Relaxed surfaces of Fe3Ga (P63/mmc)

Miller indices refer to the conventional cell with roughly a = 5.2 Å, c = 4.2 Å. A slab's termination, or an adsorbate's site, needn't be the most stable one. Unless it was free, the lattice is the bulk crystal's, which may come from another functional.

A (0001) slab with O added as an adsorbate (54 Fe, 18 Ga and 1 O atoms, net moment 138 μB), relaxed in r2SCAN with the first 36 atoms held:
73
Lattice="0 8.9438 0 -7.7456 4.4719 0 0 0 24.7049" pbc="T T F"
Ga -2.582 1.491 5.58
Ga -5.164 5.963 5.58
Ga 0 5.963 5.58
Fe 0 1.489 5.881
Fe -6.456 3.727 5.881
Fe -3.871 3.727 5.881
Fe -1.292 3.727 5.881
Fe -2.582 5.961 5.881
Fe -6.453 8.199 5.881
Fe -3.874 8.199 5.881
Fe -1.29 8.199 5.881
Fe -5.164 10.433 5.881
Fe -1.24 0.716 7.914
Fe -2.582 3.04 7.914
Fe -6.506 5.188 7.914
Fe -3.822 5.188 7.914
Fe -1.342 5.188 7.914
Fe -5.164 7.512 7.914
Fe 0 7.512 7.914
Fe -6.403 9.66 7.914
Fe -3.924 9.66 7.914
Ga -5.164 2.981 7.992
Ga 0 2.981 7.992
Ga -2.582 7.453 7.992
Ga -2.582 1.491 10.027
Ga -5.164 5.963 10.027
Ga 0 5.963 10.027
Fe 0 1.427 10.053
Fe -6.51 3.759 10.053
Fe -3.817 3.759 10.053
Fe -1.346 3.759 10.053
Fe -2.582 5.898 10.053
Fe -6.399 8.231 10.053
Fe -3.928 8.231 10.053
Fe -1.235 8.231 10.053
Fe -5.164 10.37 10.053
Fe -1.241 0.716 12.138
Fe -2.582 3.039 12.138
Fe -6.505 5.188 12.138
Fe -3.822 5.188 12.138
Fe -1.341 5.188 12.138
Fe 0 7.511 12.138
Ga -7.74 7.456 12.17
Fe -5.164 7.523 12.18
Ga -2.587 7.456 12.17
Fe -6.394 9.654 12.18
Fe -3.934 9.654 12.18
Ga -5.164 11.919 12.17
Ga -5.164 5.975 14.226
Ga -7.735 10.428 14.226
Ga -2.592 10.428 14.226
Fe -0.01 1.421 14.254
Fe -6.51 3.77 14.254
Fe -3.817 3.77 14.254
Fe -1.356 3.753 14.254
Fe -2.572 5.893 14.254
Fe -6.412 8.223 14.34
Fe -3.915 8.223 14.34
Fe -1.225 8.225 14.254
Fe -5.164 10.385 14.34
Fe -2.61 2.989 16.293
Fe -6.475 5.238 16.293
Fe -3.852 5.238 16.293
Fe -1.283 5.189 16.293
Fe -1.299 9.661 16.293
Fe -7.717 11.932 16.293
Fe -5.164 7.398 16.418
Fe -6.502 9.716 16.418
Fe -3.825 9.716 16.418
Ga -0.091 2.929 16.55
Ga -5.164 3.086 16.55
Ga -2.491 7.401 16.55
O -5.164 8.944 17.497

A (0001) slab (54 Fe and 18 Ga atoms, net moment 138 μB), relaxed in r2SCAN with the first 36 atoms held:
72
Lattice="0 8.9438 0 -7.7456 4.4719 0 0 0 24.7049" pbc="T T F"
Ga -2.582 1.491 5.58
Ga -5.164 5.963 5.58
Ga 0 5.963 5.58
Fe 0 1.489 5.881
Fe -6.456 3.727 5.881
Fe -3.871 3.727 5.881
Fe -1.292 3.727 5.881
Fe -2.582 5.961 5.881
Fe -6.453 8.199 5.881
Fe -3.874 8.199 5.881
Fe -1.29 8.199 5.881
Fe -5.164 10.433 5.881
Fe -1.24 0.716 7.914
Fe -2.582 3.04 7.914
Fe -6.506 5.188 7.914
Fe -3.822 5.188 7.914
Fe -1.342 5.188 7.914
Fe -5.164 7.512 7.914
Fe 0 7.512 7.914
Fe -6.403 9.66 7.914
Fe -3.924 9.66 7.914
Ga -5.164 2.981 7.992
Ga 0 2.981 7.992
Ga -2.582 7.453 7.992
Ga -2.582 1.491 10.027
Ga -5.164 5.963 10.027
Ga 0 5.963 10.027
Fe 0 1.427 10.053
Fe -6.51 3.759 10.053
Fe -3.817 3.759 10.053
Fe -1.346 3.759 10.053
Fe -2.582 5.898 10.053
Fe -6.399 8.231 10.053
Fe -3.928 8.231 10.053
Fe -1.235 8.231 10.053
Fe -5.164 10.37 10.053
Fe -1.235 0.713 12.149
Fe -2.582 3.046 12.149
Fe -6.51 5.185 12.149
Fe -3.817 5.185 12.149
Fe -1.347 5.185 12.149
Fe 0 7.518 12.149
Ga -5.164 2.981 12.173
Ga 0 2.981 12.173
Fe -5.164 7.518 12.151
Ga -2.582 7.453 12.173
Fe -6.399 9.657 12.151
Fe -3.929 9.657 12.151
Ga -2.581 1.491 14.211
Ga -5.164 5.961 14.211
Ga -0.001 5.963 14.211
Fe 0 1.43 14.284
Fe -6.507 3.757 14.284
Fe -3.82 3.757 14.284
Fe -1.344 3.757 14.284
Fe -2.582 5.902 14.284
Fe -6.402 8.229 14.287
Fe -3.925 8.229 14.287
Fe -1.238 8.229 14.284
Fe -5.164 10.374 14.287
Fe -1.289 0.744 16.314
Fe -2.582 2.983 16.314
Fe -6.457 5.216 16.314
Fe -3.871 5.216 16.314
Fe -1.293 5.216 16.314
Fe -5.164 7.455 16.318
Fe 0 7.455 16.314
Fe -6.453 9.688 16.318
Fe -3.875 9.688 16.318
Ga -5.164 2.981 16.62
Ga 0 2.981 16.62
Ga -2.582 7.453 16.62
